Crystal record: Ca2RhAlO6 (C2/m)

This crystal was built from Ca2IrGaO6 (C2/m; itself a constructed crystal) by replacing Ga by Al, then replacing Ir by Rh.

r2SCAN: meta-GGA DFT (VASP), gave the structure
PBEsol: plane-wave DFT (VASP), relaxed for itself
SevenNet-0: machine-learned potential, relaxed for itself
OFR2: meta-GGA DFT (VASP), at the r2SCAN geometry

Computing times, on virtual CPUs of a shared Intel Xeon server
Method | k-points | One run
r2SCAN (VASP) | 7×7×7 | not given
r2SCAN (GPAW) | 7×7×7 | 14 min on 8 CPUs
PBEsol (VASP) | 7×7×7 | not given
OFR2 (VASP) | 7×7×7 | not given
TPSS (VASP) | 7×7×7 | not given
HSE06 (VASP) | 4×4×4 | not given
HSEsol (VASP) | 4×4×4 | not given
SevenNet-0 | n/a | under 1 s on 1 CPU
PBEsol+DMFT (w2dynamics) | 8×8×8 | not given
One run is the wall time to compute the 10-atom cell from scratch, at fixed geometry with those k-points, plus any analysis of its bands, orbitals and charges, which differs between methods. DMFT's k-points and times are for primitive cells, which can have fewer atoms, and one run covers its bands and all the iterations of its loop.

r2SCAN tends to overstate a metal's moments. OFR2 is an orbital-free form of r2SCAN, made for metals, which takes the density's Laplacian in place of the kinetic energy density. The density of states is a broadened average over interpolated bands, and can be 20% or more from the value at the Fermi level itself. The spins were started parallel, and another order may lie lower.

Property | Method and value
Formation energy (eV/atom) | r2SCAN gives −2.473
Spin moment per atom (μB) | r2SCAN gives 0.20, PBEsol gives 0.10, OFR2 gives 0.18
Volume per atom (Å³) | r2SCAN gives 10.72, SevenNet-0 gives 11.14
Bulk modulus (GPa) | SevenNet-0 gives 160
Density of states at E_F (states/eV per atom) | r2SCAN gives 0.31, PBEsol gives 0.58, OFR2 gives 0.45

It has no band gap in r2SCAN, and the states at the Fermi level are mainly Rh d and O p. Dynamical mean-field theory (PBEsol+DMFT in w2dynamics; U = 4.5 eV and J = 0.67 eV on Rh d; a static U of 8 eV on O p) describes the paramagnet at 600 K. Such results depend on U and J, and some true Mott insulators stay metals. The paramagnet is a metal whose quasiparticles are damped, so its mass enhancement is rough. It has a mass enhancement of 1.9 and unscreened d moments of up to 1.0 μB.

At 0 K, SevenNet-0 finds it unstable, with imaginary vibration in a supercell of 80 atoms (down to 114i cm⁻¹).

The crystal is monoclinic, C2/m (No. 12), with a = 9.220 Å, b = 5.320 Å, c = 5.384 Å, β = 125.7°. Its sites are O 4i (0.245, 0, 0.324), 8j (0.457, 0.254, 0.203); Ca 4i (0.749, 0, 0.241); Al 2a (0, 0, 0); Rh 2d (0, 1/2, 1/2).